Relaxed structures from a DFT study of interstitial H next to interstitial H in ZnS (F-43m)

They can include metastable forms and reference structures, such as a clean host or a free molecule. Learned potentials proposed many of the starting structures, and made any amorphous part.

A periodic cell (H2S256Zn256, charge +2), relaxed in r2SCAN:
514
Lattice="0 21.5606 0 -21.5606 0 0 0 0 21.5606" pbc="T T T"
Zn -2.685 18.819 0.009
S -20.199 1.342 1.344
S -14.823 1.347 1.347
S -9.452 1.348 1.347
S -17.513 4.042 1.346
S -12.134 4.047 1.344
S -6.805 4.085 1.292
S -1.313 4.059 1.34
S -14.824 6.741 1.346
S -9.459 6.759 1.331
S -4.061 6.772 1.321
S -17.514 9.438 1.349
S -12.139 9.443 1.341
S -6.75 9.449 1.336
S -1.347 9.435 1.348
S -20.211 12.127 1.348
S -14.825 12.131 1.345
S -9.44 12.135 1.343
S -4.044 12.129 1.346
S -17.515 14.819 1.344
S -12.133 14.822 1.347
S -6.741 14.82 1.348
S -1.345 14.819 1.346
S -20.201 17.504 1.339
S -14.822 17.515 1.345
S -4.041 17.499 1.346
S -17.51 20.208 1.342
S -12.132 20.21 1.348
S -1.322 20.187 1.333
S -20.2 6.75 1.354
S -9.446 17.505 1.358
S -6.756 20.196 1.377
S -3.874 1.52 1.538
H -3.086 2.307 2.295
Zn -2.605 5.52 2.593
Zn -13.481 -0.002 2.696
Zn -8.143 0.001 2.701
Zn -21.489 2.716 2.684
Zn -16.162 2.697 2.695
Zn -10.807 2.703 2.699
Zn -5.638 2.714 2.673
Zn -18.838 5.404 2.688
Zn -13.481 5.397 2.695
Zn -8.147 5.428 2.693
Zn -21.541 8.11 2.692
Zn -16.165 8.093 2.695
Zn -10.803 8.103 2.693
Zn -5.406 8.13 2.69
Zn -18.858 10.787 2.695
Zn -13.482 10.787 2.695
Zn -8.097 10.795 2.692
Zn -2.693 10.791 2.693
Zn -21.555 13.472 2.696
Zn -16.169 13.474 2.695
Zn -10.788 13.476 2.695
Zn -5.393 13.472 2.695
Zn -2.686 16.148 2.703
Zn -18.854 16.157 2.696
Zn -13.479 16.167 2.695
Zn -8.093 16.154 2.699
Zn -21.532 18.824 2.698
Zn -5.385 18.808 2.698
Zn -16.163 18.859 2.695
Zn -10.799 18.858 2.698
Zn -18.837 21.553 2.693
Zn -2.609 21.38 2.793
S -4.277 4.289 3.87
S -17.511 1.344 4.044
S -12.133 1.347 4.045
S -1.262 1.288 4.043
S -20.188 4.044 4.048
S -14.822 4.044 4.043
S -9.443 4.048 4.042
S -17.512 6.742 4.047
S -12.132 6.743 4.042
S -6.797 6.797 4.021
S -20.208 9.439 4.049
S -14.823 9.436 4.044
S -4.045 9.44 4.042
S -9.457 9.457 4.035
S -17.516 12.129 4.045
S -12.137 12.135 4.042
S -6.741 12.129 4.042
S -1.347 12.129 4.043
S -20.21 14.819 4.043
S -14.823 14.821 4.043
S -9.438 14.819 4.046
S -4.044 14.819 4.045
S -17.506 17.506 4.039
S -12.133 17.514 4.047
S -6.745 17.51 4.048
S -1.342 17.509 4.045
S -20.176 20.179 4.031
S -14.822 20.21 4.043
S -9.443 20.205 4.05
S -6.768 1.328 4.072
S -1.335 6.748 4.056
S -4.054 20.168 4.069
H -3.621 3.478 4.72
Zn -18.835 2.689 5.402
Zn -13.48 2.697 5.395
Zn -8.131 2.709 5.414
Zn -21.516 5.402 5.376
Zn -16.162 5.395 5.393
Zn -10.797 5.402 5.398
Zn -18.855 8.094 5.393
Zn -13.479 8.092 5.394
Zn -8.135 8.136 5.405
Zn -2.699 8.112 5.395
Zn -21.557 10.789 5.393
Zn -16.168 10.784 5.393
Zn -10.798 10.797 5.397
Zn -5.397 10.791 5.395
Zn -18.86 13.473 5.394
Zn -13.479 13.478 5.395
Zn -8.091 13.473 5.394
Zn -2.693 13.472 5.395
Zn -21.549 16.156 5.398
Zn -16.163 16.161 5.396
Zn -10.785 16.167 5.394
Zn -5.393 16.156 5.397
Zn -18.834 18.835 5.404
Zn -2.676 18.818 5.425
Zn -13.479 18.861 5.395
Zn -8.094 18.856 5.399
Zn -21.454 21.476 5.432
Zn -5.395 21.525 5.396
Zn -16.161 21.555 5.396
Zn -10.796 21.558 5.397
Zn -5.543 5.554 5.491
Zn -2.235 2.255 5.831
S -14.822 1.347 6.74
S -9.444 1.345 6.747
S -17.51 4.045 6.743
S -12.131 4.044 6.739
S -6.749 4.044 6.747
S -20.208 6.74 6.743
S -14.822 6.741 6.74
S -9.44 6.743 6.741
S -17.516 9.435 6.741
S -12.131 9.436 6.74
S -6.743 9.44 6.741
S -1.347 9.436 6.74
S -20.212 12.129 6.74
S -14.824 12.129 6.74
S -9.437 12.13 6.741
S -4.044 12.128 6.739
S -17.516 14.821 6.74
S -12.129 14.823 6.741
S -6.741 14.82 6.741
S -1.346 14.82 6.74
S -20.208 17.512 6.741
S -14.822 17.515 6.741
S -9.435 17.516 6.741
S -17.51 20.208 6.742
S -12.131 20.21 6.741
S -6.739 20.211 6.745
S -1.338 20.204 6.748
S -20.193 1.346 6.756
S -4.05 1.314 6.775
S -1.3 4.061 6.781
S -4.04 6.754 6.752
S -4.046 17.504 6.751
Zn -8.096 -0.001 8.095
Zn -16.161 2.695 8.093
Zn -10.795 2.699 8.095
Zn -5.4 2.724 8.125
Zn -18.847 5.4 8.09
Zn -13.478 5.395 8.09
Zn -8.111 5.404 8.109
Zn -2.718 5.402 8.123
Zn -21.557 8.094 8.089
Zn -16.165 8.092 8.089
Zn -10.791 8.094 8.094
Zn -5.401 8.112 8.109
Zn -18.862 10.783 8.089
Zn -13.478 10.785 8.09
Zn -8.093 10.79 8.094
Zn -2.694 10.788 8.09
Zn -21.556 13.474 8.09
Zn -16.169 13.474 8.09
Zn -10.785 13.477 8.091
Zn -5.393 13.474 8.09
Zn -18.858 16.162 8.094
Zn -13.475 16.168 8.091
Zn -8.091 16.164 8.09
Zn -2.691 16.155 8.099
Zn -21.543 18.844 8.106
Zn -5.398 18.848 8.095
Zn -16.163 18.858 8.094
Zn -10.785 18.862 8.09
Zn -18.839 21.546 8.108
Zn -13.478 21.558 8.091
Zn -21.49 2.691 8.158
Zn -2.683 21.495 8.157
S -17.509 1.348 9.441
S -12.131 1.346 9.437
S -6.736 1.348 9.431
S -1.341 1.344 9.439
S -14.821 4.045 9.436
S -9.44 4.041 9.438
S -17.512 6.744 9.437
S -12.13 6.74 9.436
S -6.739 6.741 9.435
S -1.346 6.738 9.433
S -20.212 9.433 9.434
S -14.822 9.436 9.436
S -9.435 9.435 9.435
S -4.04 9.441 9.44
S -17.518 12.128 9.435
S -12.129 12.129 9.435
S -6.739 12.13 9.436
S -1.346 12.128 9.435
S -20.211 14.82 9.435
S -14.823 14.823 9.435
S -9.435 14.823 9.436
S -4.044 14.818 9.438
S -17.515 17.515 9.436
S -12.127 17.517 9.435
S -6.743 17.513 9.437
S -1.346 17.511 9.439
S -20.207 20.209 9.439
S -14.821 20.211 9.436
S -9.434 20.212 9.435
S -4.041 4.043 9.451
S -20.184 4.059 9.462
S -4.055 20.188 9.458
Zn -10.785 -0.001 10.783
Zn -5.397 0 10.794
Zn -18.842 2.69 10.803
Zn -13.477 2.696 10.785
Zn -8.091 2.697 10.786
Zn -2.687 2.691 10.801
Zn -21.558 5.4 10.795
Zn -16.166 5.394 10.784
Zn -10.788 5.396 10.787
Zn -5.4 5.403 10.798
Zn -18.862 8.091 10.784
Zn -13.477 8.09 10.784
Zn -8.092 8.094 10.786
Zn -2.694 8.092 10.787
Zn -21.558 10.783 10.783
Zn -16.169 10.783 10.784
Zn -10.784 10.785 10.784
Zn -5.394 10.787 10.787
Zn -18.862 13.474 10.784
Zn -13.476 13.476 10.784
Zn -8.089 13.477 10.784
Zn -2.693 13.473 10.785
Zn -21.554 16.162 10.787
Zn -16.167 16.167 10.785
Zn -10.783 16.169 10.784
Zn -5.393 16.164 10.784
Zn -2.687 18.844 10.801
Zn -18.856 18.857 10.789
Zn -13.474 18.862 10.784
Zn -8.09 18.862 10.784
Zn -21.546 21.549 10.796
Zn -16.162 21.555 10.788
S -20.209 1.347 12.132
S -14.821 1.348 12.13
S -9.434 1.347 12.127
S -4.042 1.346 12.131
S -17.509 4.048 12.137
S -12.13 4.044 12.129
S -6.74 4.042 12.129
S -1.344 4.044 12.132
S -20.211 6.743 12.132
S -14.823 6.741 12.129
S -9.435 6.74 12.127
S -4.041 6.741 12.129
S -17.518 9.435 12.129
S -12.129 9.436 12.128
S -6.739 9.435 12.128
S -1.346 9.434 12.128
S -20.212 12.127 12.128
S -14.823 12.129 12.129
S -9.434 12.13 12.129
S -4.042 12.129 12.13
S -17.517 14.822 12.129
S -12.128 14.824 12.129
S -6.74 14.823 12.13
S -1.346 14.82 12.129
S -20.211 17.515 12.13
S -14.822 17.517 12.129
S -9.434 17.518 12.129
S -4.045 17.51 12.135
S -17.515 20.211 12.131
S -12.127 20.212 12.129
S -6.741 20.212 12.13
S -1.346 20.21 12.131
Zn -8.092 -0.001 13.474
Zn -21.553 2.696 13.478
Zn -16.164 2.695 13.479
Zn -10.785 2.697 13.473
Zn -5.392 2.698 13.475
Zn -18.861 5.395 13.478
Zn -13.477 5.394 13.475
Zn -8.091 5.396 13.474
Zn -2.694 5.396 13.477
Zn -21.558 8.092 13.478
Zn -16.17 8.089 13.476
Zn -10.784 8.091 13.475
Zn -5.393 8.092 13.476
Zn -18.863 10.782 13.476
Zn -13.477 10.784 13.476
Zn -8.089 10.785 13.475
Zn -2.694 10.783 13.474
Zn -21.557 13.473 13.476
Zn -16.169 13.475 13.477
Zn -10.783 13.477 13.476
Zn -5.392 13.474 13.474
Zn -18.861 16.167 13.477
Zn -13.475 16.169 13.477
Zn -8.089 16.169 13.475
Zn -2.692 16.163 13.478
Zn -21.554 18.859 13.477
Zn -16.167 18.862 13.478
Zn -10.783 18.863 13.475
Zn -5.393 18.861 13.474
Zn -18.858 21.556 13.479
Zn -13.477 21.558 13.474
Zn -2.692 21.557 13.477
S -17.514 1.346 14.822
S -12.131 1.349 14.818
S -6.74 1.349 14.82
S -1.345 1.347 14.821
S -20.211 4.044 14.823
S -14.823 4.046 14.822
S -9.437 4.047 14.819
S -4.044 4.046 14.82
S -17.518 6.741 14.823
S -12.131 6.742 14.82
S -6.741 6.741 14.819
S -1.347 6.74 14.822
S -20.212 9.435 14.823
S -14.825 9.436 14.822
S -9.436 9.437 14.82
S -4.044 9.437 14.82
S -17.518 12.129 14.822
S -12.129 12.131 14.822
S -6.74 12.131 14.821
S -1.346 12.127 14.822
S -20.212 14.821 14.823
S -14.823 14.824 14.823
S -9.434 14.826 14.823
S -4.042 14.819 14.821
S -17.517 17.517 14.823
S -12.127 17.519 14.823
S -6.738 17.519 14.823
S -1.344 17.514 14.821
S -20.21 20.21 14.823
S -14.821 20.212 14.823
S -9.433 20.213 14.823
S -4.042 20.211 14.821
Zn -18.856 2.698 16.163
Zn -13.481 2.695 16.164
Zn -8.092 2.701 16.155
Zn -2.686 2.704 16.153
Zn -21.553 5.398 16.163
Zn -16.17 5.395 16.166
Zn -10.788 5.396 16.163
Zn -5.393 5.399 16.16
Zn -18.862 8.09 16.168
Zn -13.479 8.09 16.167
Zn -8.091 8.093 16.163
Zn -2.692 8.096 16.161
Zn -21.557 10.783 16.167
Zn -16.17 10.783 16.169
Zn -10.784 10.785 16.167
Zn -5.392 10.786 16.164
Zn -18.863 13.475 16.169
Zn -13.477 13.477 16.169
Zn -8.089 13.477 16.167
Zn -2.693 13.473 16.166
Zn -21.556 16.166 16.168
Zn -16.169 16.168 16.169
Zn -10.783 16.17 16.168
Zn -5.395 16.16 16.159
Zn -18.861 18.861 16.169
Zn -13.477 18.863 16.168
Zn -8.091 18.86 16.164
Zn -2.69 18.861 16.158
Zn -21.553 21.558 16.162
Zn -16.168 21.558 16.168
Zn -10.794 21.556 16.157
Zn -5.397 21.555 16.152
S -20.204 1.343 17.51
S -14.823 1.347 17.515
S -4.043 1.349 17.501
S -9.448 1.358 17.502
S -17.515 4.043 17.515
S -12.138 4.049 17.509
S -6.745 4.049 17.511
S -1.346 4.045 17.514
S -20.212 6.739 17.517
S -14.827 6.742 17.514
S -9.44 6.745 17.51
S -4.048 6.749 17.508
S -17.519 9.435 17.517
S -12.132 9.438 17.513
S -6.744 9.441 17.51
S -1.348 9.435 17.516
S -20.212 12.127 17.516
S -14.824 12.131 17.516
S -9.436 12.133 17.514
S -4.044 12.131 17.513
S -17.517 14.823 17.516
S -12.128 14.826 17.516
S -6.739 14.826 17.517
S -1.344 14.819 17.515
S -20.211 17.516 17.517
S -14.822 17.518 17.516
S -9.432 17.521 17.518
S -4.032 17.505 17.505
S -17.515 20.21 17.516
S -12.128 20.214 17.517
S -6.736 20.215 17.52
S -1.344 20.209 17.513
Zn -2.686 0.013 18.821
Zn -21.533 2.705 18.835
Zn -10.807 2.698 18.85
Zn -5.381 2.705 18.817
Zn -8.098 5.402 18.85
Zn -2.684 5.421 18.832
Zn -5.392 18.823 18.823
Zn -8.13 21.556 18.82
Zn -16.167 2.697 18.859
Zn -18.853 5.398 18.855
Zn -13.484 5.396 18.858
Zn -21.552 8.097 18.856
Zn -16.17 8.091 18.861
Zn -10.789 8.093 18.858
Zn -5.395 8.103 18.85
Zn -18.863 10.784 18.862
Zn -13.478 10.785 18.861
Zn -8.091 10.788 18.858
Zn -2.692 10.791 18.854
Zn -21.557 13.472 18.862
Zn -16.17 13.476 18.862
Zn -10.785 13.477 18.861
Zn -5.393 13.474 18.858
Zn -18.862 16.166 18.862
Zn -13.477 16.169 18.862
Zn -8.092 16.166 18.859
Zn -2.69 16.155 18.86
Zn -21.552 18.859 18.859
Zn -16.168 18.862 18.862
Zn -10.788 18.86 18.859
Zn -18.855 21.558 18.859
Zn -13.481 21.558 18.859
S -17.514 1.345 20.209
S -12.133 1.348 20.209
S -1.327 1.334 20.191
S -6.761 1.377 20.19
S -20.205 4.042 20.208
S -14.824 4.044 20.21
S -9.457 4.054 20.19
S -4.059 4.067 20.186
S -17.517 6.74 20.212
S -12.139 6.746 20.204
S -1.347 6.744 20.21
S -6.751 6.754 20.198
S -20.212 9.435 20.213
S -14.827 9.437 20.209
S -9.442 9.442 20.204
S -4.049 9.447 20.201
S -17.518 12.129 20.211
S -12.132 12.133 20.209
S -6.742 12.134 20.207
S -1.347 12.128 20.212
S -20.211 14.819 20.209
S -14.823 14.824 20.21
S -9.434 14.826 20.211
S -4.042 14.819 20.21
S -17.515 17.515 20.209
S -12.128 17.519 20.212
S -6.736 17.521 20.215
S -1.343 17.512 20.207
S -20.207 20.209 20.209
S -14.822 20.211 20.21
S -9.431 20.215 20.215
S -4.014 20.194 20.194
Zn -5.716 21.236 21.231
Zn -2.591 2.805 21.399
Zn -18.845 2.699 21.549
Zn -8.162 2.701 21.541
Zn -21.512 5.431 21.532
Zn -10.804 5.402 21.55
Zn -5.402 5.427 21.529
Zn -8.1 8.104 21.55
Zn -2.688 8.122 21.531
Zn -16.163 -0.002 21.555
Zn -13.482 2.697 21.557
Zn -16.165 5.396 21.555
Zn -18.852 8.1 21.554
Zn -13.483 8.093 21.556
Zn -21.555 10.786 21.557
Zn -16.169 10.786 21.557
Zn -10.789 10.788 21.555
Zn -5.395 10.795 21.551
Zn -18.862 13.473 21.558
Zn -13.48 13.476 21.557
Zn -8.092 13.475 21.556
Zn -2.693 13.472 21.558
Zn -5.397 16.15 21.552
Zn -21.554 16.157 21.556
Zn -16.169 16.167 21.558
Zn -10.794 16.16 21.555
Zn -8.129 18.823 21.557
Zn -18.854 18.858 21.556
Zn -13.481 18.86 21.557
Zn -21.531 21.556 21.553
Zn -10.804 21.552 21.552
